Relaxed point defects in MgGa2Te2Se2 (C2)

Each is one defect in a periodic cell, named by the atoms that it adds and removes. Nearby atoms may have rearranged, and its site needn't be the most stable one. Unless it was free, the lattice is the bulk crystal's, which may come from another functional.

One interstitial Ga atom (Ga15Mg7Se14Te14, charge +3), loosely relaxed in r2SCAN+rVV10:
50
Lattice="0 11.1351 0 8.6764 5.5676 4.2873 4.1234 0 -12.4219" pbc="T T T"
Se 4.126 4.276 -10.528
Ga 6.303 8.518 -10.407
Se 4.097 9.949 -10.323
Se 8.465 4.305 -10.195
Te 10.598 7.463 -8.451
Te 6.254 12.922 -8.504
Ga 8.593 5.858 -8.358
Mg 4.366 5.514 -8.309
Mg 8.305 11.078 -8.252
Te 10.667 12.715 -8.299
Ga 4.102 11.429 -8.231
Te 6.425 7.343 -8.099
Se 4.225 9.888 -6.377
Se 8.583 4.394 -6.262
Ga 6.393 2.965 -6.189
Se 4.361 4.266 -6.077
Ga 10.668 8.666 -6.143
Ga 2.08 8.808 -6.125
Ga 10.687 14.182 -6.141
Se 8.539 9.845 -6.032
Te 2.028 1.797 -4.376
Te 6.31 7.364 -4.317
Ga 4.292 5.743 -4.128
Ga 8.432 11.239 -4.081
Mg 4.249 11.257 -4.129
Mg 8.531 5.759 -3.959
Te 2.169 7.275 -4.049
Te 10.684 12.731 -3.986
Te 10.743 7.436 -3.858
Te 6.505 12.944 -3.901
Se 4.272 4.283 -2.196
Ga 2.158 3.088 -2.118
Se 8.54 9.83 -2.14
Ga 6.4 8.656 -2.048
Se 4.289 9.854 -1.963
Se 8.607 15.438 -1.848
Te 2.056 7.363 -0.277
Ga 0.133 5.665 -0.059
Te 6.379 12.854 -0.117
Mg 4.311 5.666 -0.021
Ga 4.272 11.309 -0.029
Te 2.243 1.793 0.143
Ga 8.617 5.819 0.073
Mg 8.61 11.184 0.072
Te 6.512 7.356 0.199
Se 4.197 9.84 1.924
Ga 6.487 14.356 1.986
Se 8.629 15.443 1.999
Se 8.698 9.83 2.28
Mg 8.683 5.779 4.093

One interstitial Ga atom (Ga15Mg7Se14Te14, charge +1), relaxed in r2SCAN+rVV10:
50
Lattice="0 11.1351 0 8.6764 5.5676 4.2873 4.1234 0 -12.4219" pbc="T T T"
Ga 4.128 5.714 -12.371
Ga 6.343 3.836 -10.498
Se 3.71 4.307 -10.38
Ga 6.3 8.642 -10.283
Se 4.186 9.852 -10.187
Te 6.229 12.918 -8.373
Te 10.52 7.349 -8.302
Ga 4.091 11.34 -8.277
Mg 4.074 5.663 -8.183
Ga 8.51 5.739 -8.156
Mg 8.513 11.261 -8.202
Mg 12.708 5.622 -8.089
Te 6.375 7.246 -8.086
Te 10.767 12.894 -8.01
Se 4.153 9.879 -6.322
Se 8.478 4.254 -6.244
Ga 6.33 3.132 -6.11
Se 4.219 4.299 -6.009
Ga 10.309 8.609 -6.045
Se 8.283 9.922 -5.993
Te 2.073 1.807 -4.312
Te 6.329 7.301 -4.234
Te 10.585 12.938 -4.172
Ga 4.251 5.756 -4.053
Mg 4.246 11.185 -4.072
Mg 8.502 5.565 -3.981
Te 2.163 7.305 -3.956
Ga 8.501 11.368 -4.036
Te 6.418 12.933 -3.885
Te 10.667 7.314 -3.81
Ga 2.173 3.105 -2.061
Se 4.275 4.302 -2.095
Se 8.577 9.867 -2.13
Ga 6.483 8.641 -2.001
Ga 10.715 14.223 -1.899
Se 4.357 9.825 -1.849
Se 8.599 15.413 -1.741
Te 2.088 7.285 -0.091
Te 6.477 12.851 -0.083
Te 2.244 1.613 0.099
Mg 4.397 5.712 0.064
Mg 8.671 11.123 0.137
Ga 4.434 11.252 0.119
Ga 8.683 5.794 0.158
Te 6.6 7.379 0.269
Se 4.302 9.832 2.074
Se 8.861 15.478 2.108
Ga 6.84 14.142 2.157
Se 4.823 4.363 2.26
Se 8.717 9.812 2.403

One interstitial Ga atom (Ga15Mg7Se14Te14, charge +2, atomic moments summing to 0.6 μB), relaxed in r2SCAN+rVV10:
50
Lattice="0 11.1351 0 8.6764 5.5676 4.2873 4.1234 0 -12.4219" pbc="T T T"
Se 4.128 4.266 -10.525
Ga 6.446 8.584 -10.412
Se 4.367 9.982 -10.308
Se 8.484 4.285 -10.181
Te 6.245 12.932 -8.465
Te 10.597 7.377 -8.411
Mg 4.327 5.554 -8.318
Ga 8.542 5.811 -8.306
Te 10.677 12.692 -8.268
Mg 8.325 11.109 -8.242
Ga 4.154 11.395 -8.25
Te 6.432 7.346 -8.134
Se 4.204 9.862 -6.383
Se 8.335 4.389 -6.26
Ga 6.232 3.029 -6.179
Ga 2.062 8.751 -6.187
Ga 10.702 14.415 -6.179
Se 4.174 4.295 -6.084
Ga 10.673 8.656 -6.145
Se 8.544 9.834 -6.034
Te 2.027 1.757 -4.371
Te 6.285 7.38 -4.313
Ga 4.245 5.773 -4.144
Mg 4.236 11.201 -4.127
Ga 8.436 11.26 -4.094
Te 10.664 12.739 -4.053
Mg 8.491 5.74 -3.999
Te 2.144 7.323 -4.032
Te 10.746 7.364 -3.894
Te 6.453 12.918 -3.926
Se 4.276 4.291 -2.227
Ga 2.172 3.081 -2.13
Se 8.523 9.838 -2.143
Ga 6.392 8.648 -2.033
Se 4.286 9.854 -1.923
Se 8.606 15.434 -1.873
Te 2.093 7.339 -0.251
Mg 0.059 0.189 -0.147
Ga 0.126 5.672 -0.055
Te 6.411 12.912 -0.147
Mg 4.314 5.622 -0.013
Ga 4.333 11.339 -0.006
Te 2.279 1.803 0.135
Ga 8.617 5.779 0.075
Mg 8.609 11.194 0.071
Te 6.514 7.316 0.198
Se 4.374 9.865 1.94
Ga 6.497 14.307 2.037
Se 8.626 15.436 2.022
Se 8.715 9.825 2.276

Se in place of one Mg atom (Ga14Mg6Se15Te14, charge +2), relaxed in r2SCAN+rVV10:
49
Lattice="0 11.1351 0 8.6764 5.5676 4.2873 4.1234 0 -12.4219" pbc="T T T"
Se 4.144 11.143 -12.368
Se 4.193 4.284 -10.499
Ga 6.338 8.573 -10.283
Se 8.474 4.265 -10.2
Se 4.199 9.818 -10.041
Te 10.658 7.296 -8.385
Te 6.263 12.908 -8.394
Mg 4.227 5.581 -8.226
Ga 8.481 5.651 -8.214
Mg 8.485 11.24 -8.144
Ga 4.203 11.362 -8.114
Te 6.466 7.301 -8.023
Te 10.719 12.914 -7.999
Se 8.528 4.245 -6.256
Se 4.199 9.806 -6.267
Ga 6.378 3.085 -6.135
Ga 10.759 8.68 -6.05
Se 4.247 4.242 -6.021
Se 8.607 9.794 -6.006
Te 2.028 1.712 -4.326
Te 6.286 7.269 -4.229
Te 10.699 12.852 -4.175
Mg 8.533 5.615 -4.06
Ga 4.203 5.702 -4.067
Mg 4.28 11.186 -4.065
Ga 8.609 11.28 -4.058
Te 2.105 7.285 -3.985
Te 10.759 7.304 -3.857
Te 6.517 12.845 -3.932
Ga 2.01 3.095 -2.14
Se 4.159 4.214 -2.112
Se 8.567 9.832 -2.101
Ga 6.463 8.622 -2.018
Se 4.315 9.779 -1.88
Ga 10.741 14.183 -1.935
Se 8.602 15.349 -1.882
Te 2.072 7.366 -0.15
Te 6.278 12.903 -0.102
Mg 4.294 5.665 0.031
Ga 8.61 5.734 -0.005
Ga 0.006 5.772 -0.009
Ga 4.367 11.139 0.098
Mg 8.547 11.193 0.09
Te 2.145 1.647 0.185
Te 6.543 7.295 0.217
Se 8.618 15.34 1.913
Se 4.33 9.783 2.109
Ga 6.453 14.182 2.169
Se 8.601 9.86 2.338

Se in place of one Mg atom (Ga14Mg6Se15Te14, charge -2), loosely relaxed in r2SCAN+rVV10:
49
Lattice="0 11.1351 0 8.6764 5.5676 4.2873 4.1234 0 -12.4219" pbc="T T T"
Se 4.4 4.546 -10.358
Ga 6.575 8.661 -10.258
Se 4.406 9.61 -10.127
Te 11.201 7.73 -8.528
Te 6.234 12.751 -8.374
Ga 4.235 11.106 -8.301
Ga 8.483 5.282 -8.221
Mg 4.371 5.91 -8.176
Mg 8.585 11.215 -8.166
Te 6.822 7.273 -8.058
Te 10.784 12.92 -8.07
Se 10.69 5.494 -7.461
Se 8.159 3.964 -6.165
Ga 11.017 8.805 -6.169
Se 4.166 9.778 -6.243
Ga 6.064 2.869 -6.102
Se 4.11 4.332 -6.109
Se 8.773 9.854 -5.975
Te 1.989 1.763 -4.335
Mg 8.64 5.617 -4.248
Te 6.335 7.253 -4.243
Te 10.628 12.892 -4.152
Ga 4.209 5.712 -4.103
Te 2.12 7.316 -3.972
Te 10.891 7.261 -4.02
Mg 4.097 11.09 -4.029
Ga 8.559 11.287 -4.028
Te 6.337 12.712 -3.873
Se 4.206 4.224 -2.165
Se 8.564 9.797 -2.096
Ga 2.098 2.956 -1.97
Ga 6.426 8.61 -2.006
Se 8.642 15.476 -1.974
Ga 10.701 14.215 -1.924
Se 4.348 9.814 -1.83
Te 2.236 7.43 -0.146
Te 6.446 12.906 -0.146
Mg 4.3 5.572 0.048
Te 1.99 1.411 0.083
Ga 8.616 5.679 0.065
Ga 0.153 5.908 0.063
Mg 8.594 11.188 0.09
Ga 4.299 11.419 0.075
Te 6.526 7.259 0.208
Se 4.516 9.933 2.016
Se 8.609 15.524 2.032
Se 4.313 4.037 2.124
Ga 6.602 14.259 2.085
Se 8.799 10.004 2.376

Se in place of one Mg atom (Ga14Mg6Se15Te14, charge +1, atomic moments summing to 0.6 μB), relaxed in r2SCAN+rVV10:
49
Lattice="0 11.1351 0 8.6764 5.5676 4.2873 4.1234 0 -12.4219" pbc="T T T"
Se 4.375 11.218 -11.996
Se 4.128 4.254 -10.528
Ga 6.413 8.509 -10.285
Se 8.47 4.254 -10.196
Se 4.303 9.837 -10.007
Te 10.547 7.329 -8.465
Te 6.269 12.904 -8.377
Mg 4.181 5.523 -8.257
Ga 8.497 5.685 -8.228
Mg 8.504 11.228 -8.165
Ga 4.19 11.393 -8.064
Te 6.401 7.237 -8.038
Te 10.719 12.922 -8.031
Se 8.535 4.249 -6.271
Ga 10.677 8.642 -6.178
Se 4.183 9.812 -6.248
Ga 6.396 3.091 -6.128
Se 4.249 4.223 -6.025
Se 8.551 9.817 -6.009
Te 1.981 1.697 -4.319
Te 6.281 7.264 -4.244
Te 10.693 12.848 -4.173
Mg 8.541 5.62 -4.085
Ga 4.198 5.692 -4.079
Mg 4.243 11.212 -4.06
Ga 8.581 11.292 -4.07
Te 2.114 7.279 -3.973
Te 10.745 7.324 -3.922
Te 6.494 12.859 -3.924
Ga 2.02 3.038 -2.107
Se 4.157 4.205 -2.121
Se 8.546 9.831 -2.12
Ga 6.43 8.63 -2.036
Se 4.288 9.795 -1.893
Ga 10.724 14.178 -1.925
Se 8.609 15.365 -1.922
Te 2.059 7.356 -0.169
Te 6.345 12.865 -0.095
Mg 4.274 5.644 0.034
Ga 8.566 5.676 0.023
Ga 4.375 11.184 0.074
Mg 8.576 11.162 0.098
Te 6.517 7.285 0.18
Te 2.324 1.757 0.288
Se 8.59 15.39 1.938
Se 4.347 9.794 2.079
Ga 6.495 14.232 2.131
Se 8.621 9.833 2.34
Ga 8.663 11.328 4.27

Se in place of one Mg atom (Ga14Mg6Se15Te14, charge -1, atomic moments summing to 0.6 μB), loosely relaxed in r2SCAN+rVV10:
49
Lattice="0 11.1351 0 8.6764 5.5676 4.2873 4.1234 0 -12.4219" pbc="T T T"
Se 4.419 4.538 -10.354
Ga 6.554 8.649 -10.275
Se 4.416 9.675 -10.187
Te 11.299 7.661 -8.505
Te 6.235 12.751 -8.356
Ga 4.234 11.103 -8.302
Ga 8.469 5.303 -8.246
Mg 4.368 5.895 -8.158
Mg 8.578 11.224 -8.169
Te 6.811 7.3 -8.058
Te 10.78 12.919 -8.052
Se 10.691 5.482 -7.423
Se 4.164 9.75 -6.269
Se 8.174 4.006 -6.172
Ga 6.077 2.892 -6.101
Se 4.104 4.319 -6.103
Ga 11.05 8.793 -6.117
Se 8.803 9.814 -6.006
Te 1.988 1.738 -4.32
Mg 8.602 5.619 -4.198
Te 6.32 7.275 -4.241
Te 10.641 12.893 -4.164
Ga 4.201 5.724 -4.114
Mg 4.135 11.095 -4.073
Ga 8.594 11.266 -4.058
Te 10.883 7.242 -3.992
Te 2.099 7.302 -3.971
Te 6.383 12.707 -3.889
Se 4.227 4.23 -2.182
Se 8.567 9.794 -2.105
Ga 2.109 3.016 -2.024
Ga 6.428 8.617 -2
Se 4.318 9.806 -1.864
Ga 10.69 14.199 -1.923
Se 8.619 15.451 -1.944
Te 2.236 7.42 -0.16
Te 6.373 12.901 -0.141
Mg 4.31 5.573 0.037
Ga 4.258 11.35 0.044
Ga 8.609 5.663 0.085
Ga 0.151 5.913 0.071
Mg 8.555 11.186 0.079
Te 2.022 1.605 0.155
Te 6.53 7.262 0.214
Se 4.497 9.925 2.01
Se 4.318 4.041 2.123
Ga 6.598 14.236 2.098
Se 8.609 15.508 2.064
Se 8.769 9.994 2.387

Se in place of one Ga atom (Ga13Mg7Se15Te14, charge +3), relaxed in r2SCAN+rVV10:
49
Lattice="0 11.1351 0 8.6764 5.5676 4.2873 4.1234 0 -12.4219" pbc="T T T"
Mg 4.125 11.077 -12.405
Se 4.05 4.252 -10.599
Se 8.329 4.341 -10.319
Ga 6.567 8.784 -10.326
Se 4.333 9.746 -10.198
Te 6.132 12.919 -8.488
Ga 8.476 5.713 -8.35
Te 10.59 7.207 -8.362
Mg 4.195 5.619 -8.28
Ga 4.155 11.233 -8.277
Te 6.426 7.282 -8.191
Mg 8.377 11.337 -8.064
Se 12.761 11.387 -8.143
Te 10.395 13.345 -7.721
Se 8.554 4.048 -6.487
Se 4.171 9.79 -6.312
Ga 6.275 2.869 -6.156
Ga 10.533 8.567 -6.152
Se 4.294 4.247 -6.08
Se 8.476 9.817 -5.99
Te 2.026 1.752 -4.271
Te 6.366 7.204 -4.277
Mg 8.643 5.489 -4.077
Ga 4.259 5.664 -4.114
Mg 4.125 11.069 -4.077
Te 10.605 12.804 -4.139
Te 2.176 7.233 -4.003
Ga 8.532 11.232 -4.012
Te 10.763 7.282 -3.892
Te 6.406 12.76 -3.866
Se 4.261 4.259 -2.126
Se 8.516 9.808 -2.052
Ga 2.192 3.018 -1.983
Ga 6.534 8.433 -1.978
Ga 10.728 14.171 -1.923
Se 8.615 15.36 -1.828
Se 4.277 9.67 -1.611
Te 2.529 7.901 -0.457
Mg 4.404 5.758 -0.038
Te 6.404 12.885 -0.007
Ga 8.666 5.678 0.125
Te 2.186 1.663 0.228
Mg 8.596 11.165 0.156
Te 6.654 7.332 0.344
Ga 4.346 11.361 0.273
Se 8.53 15.353 2.067
Se 4.547 9.96 2.21
Ga 6.328 14.329 2.176
Se 8.632 9.768 2.443

Se in place of one Ga atom (Ga13Mg7Se15Te14, charge +1), loosely relaxed in r2SCAN+rVV10:
49
Lattice="0 11.1351 0 8.6764 5.5676 4.2873 4.1234 0 -12.4219" pbc="T T T"
Se 4.531 4.274 -10.482
Ga 6.275 8.653 -10.333
Se 4.137 9.853 -10.215
Se 8.487 4.246 -10.101
Te 10.569 7.368 -8.44
Te 6.298 12.866 -8.383
Mg 4.224 5.627 -8.271
Ga 4.237 11.285 -8.254
Ga 8.459 5.755 -8.201
Mg 8.467 11.113 -8.165
Te 6.397 7.359 -8.067
Te 10.724 12.757 -7.983
Se 4.136 9.796 -6.343
Se 8.533 4.309 -6.244
Ga 6.406 3.084 -6.138
Se 4.29 4.284 -6.055
Se 10.744 8.78 -6.076
Se 8.288 9.729 -5.947
Te 2.016 1.646 -4.358
Te 6.306 7.318 -4.153
Te 10.596 12.783 -4.205
Ga 4.237 5.732 -4.101
Mg 4.26 11.109 -4.106
Mg 8.53 5.651 -4.029
Te 2.156 7.312 -4.003
Ga 8.491 11.242 -4.022
Te 6.441 12.851 -3.918
Te 10.81 7.368 -3.765
Se 4.235 4.249 -2.18
Ga 2.126 3.058 -2.134
Se 8.531 9.816 -2.04
Ga 10.695 14.148 -1.977
Ga 6.419 8.624 -1.894
Se 4.315 9.816 -1.857
Se 8.598 15.382 -1.862
Te 2.112 7.333 -0.164
Te 6.369 12.895 -0.06
Mg 0.011 0.052 -0.014
Ga 0.087 5.708 -0.01
Te 2.221 1.727 0.104
Mg 4.26 5.547 0.073
Ga 8.61 5.645 0.135
Mg 8.597 11.221 0.135
Ga 4.313 11.303 0.059
Te 6.51 7.202 0.318
Se 4.268 9.845 2.002
Se 8.596 15.351 2.107
Ga 6.473 14.143 2.225
Se 8.698 9.827 2.311

Se in place of one Ga atom (Ga13Mg7Se15Te14, charge +2, atomic moments summing to 0.6 μB), relaxed in r2SCAN+rVV10:
49
Lattice="0 11.1351 0 8.6764 5.5676 4.2873 4.1234 0 -12.4219" pbc="T T T"
Mg 4.129 0.029 -12.411
Se 4.12 4.174 -10.435
Ga 6.374 8.719 -10.28
Se 8.461 4.273 -10.183
Se 4.222 9.833 -10.188
Te 6.204 12.919 -8.411
Te 10.572 7.262 -8.338
Mg 4.159 5.61 -8.207
Ga 8.488 5.706 -8.217
Ga 4.166 11.29 -8.236
Mg 8.458 11.271 -8.161
Te 6.398 7.264 -8.125
Te 10.678 13.087 -7.905
Se 8.508 4.173 -6.307
Se 4.168 9.804 -6.312
Ga 6.335 3.011 -6.118
Ga 10.586 8.58 -6.105
Se 4.254 4.245 -6.023
Se 8.533 9.849 -6.013
Te 2.05 1.73 -4.329
Te 6.337 7.28 -4.257
Te 10.611 12.835 -4.17
Mg 8.573 5.57 -4.064
Ga 4.257 5.718 -4.099
Mg 4.188 11.075 -4.056
Te 2.154 7.267 -4.008
Ga 8.531 11.271 -4.033
Te 6.418 12.796 -3.887
Te 10.763 7.311 -3.844
Ga 2.193 3 -2.053
Se 4.249 4.281 -2.127
Se 8.526 9.797 -2.107
Ga 6.44 8.564 -1.988
Ga 10.719 14.195 -1.944
Se 4.265 9.733 -1.758
Se 8.6 15.382 -1.838
Te 2.205 7.571 -0.282
Te 6.419 12.852 -0.052
Se 0.027 5.772 0.005
Mg 4.341 5.67 0.051
Ga 8.653 5.722 0.092
Mg 8.633 11.144 0.085
Ga 4.334 11.306 0.135
Te 2.226 1.705 0.195
Te 6.589 7.329 0.29
Se 4.385 9.871 2.087
Ga 6.485 14.286 2.126
Se 8.618 15.422 2.056
Se 8.657 9.684 2.278

Te in place of one Mg atom (Ga14Mg6Se14Te15, charge +2), relaxed in r2SCAN+rVV10:
49
Lattice="0 11.1351 0 8.6764 5.5676 4.2873 4.1234 0 -12.4219" pbc="T T T"
Se 4.203 4.31 -10.521
Se 8.458 4.277 -10.236
Ga 6.367 8.572 -10.2
Se 4.24 9.775 -9.841
Te 10.632 7.279 -8.389
Te 6.279 12.936 -8.386
Mg 4.223 5.558 -8.22
Ga 8.473 5.631 -8.222
Mg 8.507 11.284 -8.128
Te 12.768 16.448 -8.107
Te 6.466 7.258 -7.984
Ga 4.232 11.394 -8.015
Te 10.737 12.991 -8.028
Se 8.566 4.236 -6.261
Ga 2.071 8.617 -6.217
Se 4.197 9.824 -6.185
Ga 6.414 3.084 -6.12
Ga 10.777 8.693 -6.063
Se 4.278 4.225 -6.012
Se 8.623 9.805 -6.017
Te 2.016 1.75 -4.33
Te 6.283 7.262 -4.231
Te 10.698 12.828 -4.165
Ga 4.207 5.687 -4.07
Mg 8.564 5.652 -4.103
Te 2.112 7.26 -3.988
Mg 4.255 11.225 -4.017
Ga 8.609 11.273 -4.048
Te 10.781 7.337 -3.857
Te 6.524 12.844 -3.924
Ga 1.996 3.099 -2.124
Se 4.147 4.216 -2.092
Se 8.548 9.818 -2.105
Ga 6.437 8.631 -2.035
Se 8.614 15.367 -1.954
Se 4.283 9.769 -1.878
Te 6.271 12.852 -0.152
Ga 8.588 5.78 -0.109
Te 2.059 7.443 -0.12
Mg 4.279 5.712 0.013
Ga 0.007 5.815 -0.013
Ga 4.362 11.115 0.106
Mg 8.552 11.175 0.089
Te 2.133 1.602 0.184
Te 6.532 7.329 0.208
Se 8.577 15.316 1.723
Se 4.351 9.792 2.145
Ga 6.423 14.171 2.078
Se 8.59 9.876 2.359

Te in place of one Mg atom (Ga14Mg6Se14Te15, charge +1, atomic moments summing to 0.6 μB), relaxed in r2SCAN+rVV10:
49
Lattice="0 11.1351 0 8.6764 5.5676 4.2873 4.1234 0 -12.4219" pbc="T T T"
Ga 4.126 5.777 -12.418
Se 4.124 4.271 -10.515
Se 8.462 4.26 -10.191
Ga 6.381 8.542 -10.193
Se 4.254 9.754 -9.859
Te 10.542 7.329 -8.42
Te 6.281 12.912 -8.374
Mg 4.188 5.532 -8.244
Ga 8.513 5.683 -8.194
Mg 8.521 11.25 -8.15
Te 6.422 7.208 -7.992
Ga 4.208 11.391 -8.042
Te 10.747 12.969 -8.032
Se 8.565 4.236 -6.25
Ga 2.062 8.624 -6.207
Se 4.182 9.838 -6.191
Ga 6.421 3.089 -6.125
Ga 10.684 8.636 -6.144
Se 4.278 4.22 -6.02
Se 8.564 9.831 -6
Te 1.993 1.767 -4.33
Te 6.286 7.283 -4.223
Ga 4.223 5.691 -4.089
Mg 8.569 5.665 -4.109
Te 10.676 12.822 -4.148
Te 2.134 7.257 -3.982
Mg 4.23 11.245 -4.031
Ga 8.571 11.283 -4.041
Te 10.772 7.353 -3.875
Te 6.494 12.865 -3.917
Ga 2.01 3.097 -2.108
Se 4.162 4.222 -2.115
Se 8.51 9.821 -2.099
Ga 6.384 8.65 -2.016
Se 8.617 15.392 -1.963
Se 4.245 9.817 -1.879
Ga 8.569 5.784 -0.093
Te 2.086 7.348 -0.095
Te 6.348 12.859 -0.125
Mg 4.295 5.644 0.044
Te 0.322 10.754 0.048
Ga 4.353 11.222 0.081
Mg 8.58 11.169 0.102
Te 2.222 1.717 0.218
Te 6.505 7.327 0.213
Se 8.585 15.319 1.71
Se 4.321 9.835 2.082
Ga 6.445 14.201 2.096
Se 8.602 9.866 2.354

Te in place of one Ga atom (Ga13Mg7Se14Te15, charge +3), loosely relaxed in r2SCAN+rVV10:
49
Lattice="0 11.1351 0 8.6764 5.5676 4.2873 4.1234 0 -12.4219" pbc="T T T"
Mg 4.127 11.111 -12.405
Se 4.063 4.213 -10.497
Se 8.337 4.338 -10.296
Ga 6.522 8.782 -10.304
Se 4.305 9.764 -10.206
Te 6.124 12.912 -8.468
Te 10.585 7.228 -8.354
Ga 8.471 5.724 -8.329
Ga 4.145 11.229 -8.264
Mg 4.177 5.622 -8.225
Te 6.415 7.285 -8.171
Mg 8.366 11.314 -8.089
Te 10.382 13.338 -7.738
Se 8.501 4.092 -6.449
Se 4.179 9.78 -6.311
Ga 6.262 2.897 -6.146
Se 4.254 4.234 -6.052
Ga 10.527 8.549 -6.125
Se 8.485 9.823 -5.997
Te 2.046 1.713 -4.297
Te 6.364 7.213 -4.277
Mg 8.614 5.479 -4.074
Ga 4.262 5.673 -4.105
Mg 4.157 11.044 -4.065
Te 10.601 12.821 -4.14
Te 2.175 7.241 -4.009
Ga 8.53 11.246 -4.024
Te 10.746 7.261 -3.873
Te 6.406 12.77 -3.868
Se 4.27 4.258 -2.125
Se 8.548 9.799 -2.082
Ga 2.224 2.978 -2.023
Ga 6.541 8.458 -1.987
Ga 10.726 14.183 -1.923
Se 8.603 15.351 -1.822
Se 4.317 9.687 -1.655
Te 2.501 7.859 -0.428
Mg 4.412 5.738 -0.024
Te 0.012 5.937 -0.012
Te 6.41 12.882 -0.002
Ga 8.672 5.67 0.121
Mg 8.613 11.161 0.104
Te 2.205 1.673 0.216
Ga 4.355 11.345 0.232
Te 6.659 7.327 0.325
Se 8.543 15.363 2.08
Se 4.517 9.941 2.178
Ga 6.345 14.342 2.166
Se 8.659 9.724 2.349

Te in place of one Ga atom (Ga13Mg7Se14Te15, charge +1), relaxed in r2SCAN+rVV10:
49
Lattice="0 11.1351 0 8.6764 5.5676 4.2873 4.1234 0 -12.4219" pbc="T T T"
Se 4.71 4.357 -10.483
Ga 6.314 8.646 -10.328
Se 4.16 9.817 -10.195
Se 8.495 4.223 -10.121
Te 10.584 7.286 -8.475
Te 6.247 12.892 -8.405
Mg 4.263 5.673 -8.271
Ga 8.451 5.712 -8.208
Mg 8.427 11.176 -8.168
Ga 4.237 11.252 -8.24
Te 6.444 7.375 -8.051
Te 10.742 12.753 -7.976
Se 8.51 4.268 -6.258
Se 4.144 9.78 -6.319
Ga 6.363 3.081 -6.148
Se 4.261 4.299 -6.07
Te 10.737 8.894 -6.087
Se 8.108 9.817 -5.956
Te 2.004 1.656 -4.334
Te 6.301 7.276 -4.175
Te 10.592 12.78 -4.209
Ga 4.218 5.714 -4.089
Mg 4.261 11.138 -4.103
Mg 8.503 5.592 -4.035
Te 2.139 7.291 -3.988
Ga 8.433 11.293 -4.03
Te 6.405 12.921 -3.889
Te 10.779 7.294 -3.725
Se 4.212 4.242 -2.159
Ga 2.108 3.041 -2.097
Se 8.526 9.827 -2.078
Ga 10.704 14.127 -1.963
Ga 6.43 8.611 -1.934
Se 4.336 9.819 -1.876
Se 8.612 15.366 -1.847
Te 2.153 7.402 -0.201
Te 6.387 12.874 -0.073
Ga 0.151 5.755 -0.005
Mg 0.037 11.129 -0.002
Te 2.226 1.686 0.125
Mg 4.26 5.569 0.073
Ga 8.606 5.648 0.134
Mg 8.598 11.178 0.136
Ga 4.333 11.286 0.056
Te 6.516 7.215 0.285
Se 4.295 9.858 2.023
Se 8.59 15.342 2.094
Ga 6.48 14.118 2.212
Se 8.696 9.832 2.348

Te in place of one Ga atom (Ga13Mg7Se14Te15, charge +2, atomic moments summing to 0.7 μB), relaxed in r2SCAN+rVV10:
49
Lattice="0 11.1351 0 8.6764 5.5676 4.2873 4.1234 0 -12.4219" pbc="T T T"
Mg 4.125 0.026 -12.407
Se 4.101 4.098 -10.317
Ga 6.409 8.74 -10.269
Se 8.414 4.31 -10.219
Se 4.244 9.823 -10.194
Te 6.184 12.893 -8.42
Te 10.571 7.263 -8.326
Mg 4.154 5.629 -8.172
Ga 8.469 5.727 -8.248
Ga 4.154 11.26 -8.232
Te 6.396 7.29 -8.117
Mg 8.435 11.268 -8.149
Te 10.542 13.191 -7.879
Se 8.465 4.189 -6.337
Se 4.181 9.781 -6.308
Ga 6.308 2.996 -6.139
Ga 10.56 8.53 -6.059
Se 4.232 4.238 -6.015
Se 8.537 9.851 -5.999
Te 2.071 1.698 -4.347
Te 6.352 7.262 -4.256
Te 10.619 12.858 -4.17
Mg 8.548 5.511 -4.051
Ga 4.261 5.715 -4.095
Mg 4.231 11.082 -4.074
Te 2.163 7.269 -3.986
Ga 8.543 11.289 -4.036
Te 6.434 12.822 -3.891
Te 10.725 7.239 -3.818
Ga 2.211 2.957 -2.078
Se 4.243 4.274 -2.132
Se 8.565 9.805 -2.121
Ga 6.484 8.567 -1.998
Ga 10.728 14.184 -1.924
Se 4.333 9.768 -1.783
Se 8.603 15.352 -1.813
Te 2.297 7.661 -0.296
Mg 4.359 5.693 0.02
Te 0.027 5.789 0.005
Te 6.413 12.869 -0.046
Ga 8.664 5.707 0.101
Mg 8.635 11.169 0.054
Ga 4.346 11.316 0.129
Te 2.224 1.7 0.191
Te 6.608 7.321 0.274
Se 4.419 9.891 2.09
Ga 6.43 14.31 2.121
Se 8.583 15.415 2.069
Se 8.66 9.637 2.194

Mg in place of one Se atom (Ga14Mg8Se13Te14, charge +2), loosely relaxed in r2SCAN+rVV10:
49
Lattice="0 11.1351 0 8.6764 5.5676 4.2873 4.1234 0 -12.4219" pbc="T T T"
Mg 6.31 3.507 -10.411
Ga 6.133 8.532 -10.334
Se 4.092 9.854 -10.239
Se 8.679 4.425 -10.129
Te 10.54 7.376 -8.454
Mg 8.445 11.086 -8.255
Ga 4.085 11.361 -8.331
Mg 12.599 5.544 -8.191
Te 6.275 12.885 -8.247
Ga 8.505 5.826 -8.051
Te 6.31 7.22 -8.068
Te 10.631 12.753 -8.004
Ga 12.436 10.789 -7.827
Mg 3.997 5.797 -7.714
Ga 10.977 8.996 -6.406
Se 4.099 9.884 -6.41
Se 8.539 4.342 -6.15
Se 8.646 9.768 -6.054
Ga 6.429 3.155 -5.977
Se 4.24 4.182 -5.836
Te 1.993 1.701 -4.363
Te 6.275 7.416 -4.277
Te 10.568 12.859 -4.251
Te 10.94 7.631 -4.092
Mg 4.193 11.125 -4.114
Ga 8.532 11.222 -4.091
Ga 4.242 5.803 -4.008
Mg 8.639 5.93 -4.048
Te 2.105 7.335 -4.019
Te 6.452 12.773 -3.888
Ga 2.068 3.138 -2.188
Se 4.215 4.273 -2.121
Se 8.53 9.83 -2.1
Ga 6.396 8.666 -2.004
Ga 10.66 14.237 -1.989
Se 4.213 9.774 -1.87
Se 8.592 15.513 -1.944
Te 6.3 12.854 -0.125
Te 2.094 1.63 -0.004
Mg 4.339 5.711 0.001
Ga 8.575 5.716 0.099
Te 1.794 6.843 0.099
Ga 4.294 11.21 0.067
Mg 8.57 11.194 0.116
Te 6.522 7.348 0.221
Se 4.136 9.734 1.975
Se 8.59 15.335 2.037
Ga 6.556 14.019 2.163
Se 8.614 9.798 2.324
